Relaxed structures from a DFT study of Ge on Ti's site in Ti (P63/mmc)

They can include metastable forms and reference structures, such as a clean host or a free molecule. Learned potentials proposed many of the starting structures, and made any amorphous part.

A periodic cell (GeTi95), relaxed in PBEsol:
96
Lattice="11.6032 0 0 -5.8016 10.0487 0 0 0 13.7671" pbc="T T T"
Ge 0.004 1.676 1.142
Ti 2.86 1.707 1.144
Ti 5.808 1.683 1.142
Ti 8.76 1.71 1.141
Ti -1.451 4.132 1.142
Ti 1.457 4.123 1.142
Ti 4.359 4.192 1.142
Ti 7.253 4.19 1.142
Ti -2.904 6.701 1.143
Ti 0.005 6.684 1.142
Ti 2.906 6.695 1.142
Ti 5.805 6.696 1.141
Ti -4.404 9.242 1.141
Ti -1.46 9.218 1.142
Ti 1.465 9.221 1.142
Ti 4.405 9.237 1.143
Ti 4.341 0.839 3.425
Ti 7.277 0.841 3.425
Ti 1.416 0.864 3.418
Ti 10.197 0.859 3.418
Ti 0 3.306 3.418
Ti 5.804 3.361 3.441
Ti -1.442 5.848 3.424
Ti 1.445 5.841 3.425
Ti 4.364 5.86 3.441
Ti 7.246 5.856 3.441
Ti -2.911 8.394 3.425
Ti 0.004 8.373 3.425
Ti 2.913 8.388 3.424
Ti 2.947 3.375 3.46
Ti 8.664 3.373 3.46
Ti 5.808 8.327 3.46
Ti 0.003 1.676 5.719
Ti 2.903 1.67 5.718
Ti 5.807 1.674 5.716
Ti 8.713 1.67 5.719
Ti -1.44 4.189 5.718
Ti 1.447 4.184 5.719
Ti 4.359 4.192 5.744
Ti 7.253 4.19 5.745
Ti -2.897 6.704 5.715
Ti 0.004 6.695 5.726
Ti 2.899 6.701 5.716
Ti 5.806 6.697 5.745
Ti -4.347 9.222 5.719
Ti -1.45 9.213 5.727
Ti 1.455 9.215 5.726
Ti 4.35 9.217 5.718
Ti 1.465 0.837 8.026
Ti 4.362 0.842 8.026
Ti 7.253 0.844 8.026
Ti 10.149 0.83 8.026
Ti 2.888 3.34 8.026
Ti 5.805 3.341 8.026
Ti 8.724 3.34 8.026
Ti 0 3.362 8.025
Ti -1.455 5.866 8.026
Ti 1.459 5.862 8.026
Ti 4.345 5.87 8.025
Ti 7.264 5.868 8.026
Ti -2.901 8.371 8.026
Ti 0.004 8.373 8.025
Ti 2.905 8.368 8.025
Ti 5.805 8.396 8.026
Ti 0.003 1.676 10.332
Ti 2.903 1.669 10.334
Ti 5.807 1.675 10.336
Ti 8.713 1.67 10.333
Ti -1.441 4.19 10.333
Ti 1.447 4.183 10.333
Ti 4.359 4.192 10.307
Ti 7.252 4.19 10.307
Ti -2.897 6.704 10.336
Ti 0.004 6.696 10.326
Ti 2.899 6.701 10.336
Ti 5.805 6.697 10.307
Ti -4.347 9.223 10.333
Ti -1.449 9.212 10.326
Ti 1.456 9.215 10.325
Ti 4.349 9.217 10.333
Ti 4.339 0.839 12.627
Ti 7.277 0.84 12.627
Ti 1.418 0.868 12.634
Ti 10.199 0.857 12.634
Ti -0.002 3.306 12.633
Ti 2.948 3.375 12.593
Ti 5.805 3.362 12.61
Ti 8.664 3.374 12.591
Ti -1.442 5.849 12.627
Ti 1.445 5.842 12.627
Ti 4.363 5.859 12.61
Ti 7.247 5.857 12.61
Ti 5.806 8.328 12.592
Ti -2.91 8.393 12.627
Ti 0.005 8.373 12.627
Ti 2.913 8.389 12.627
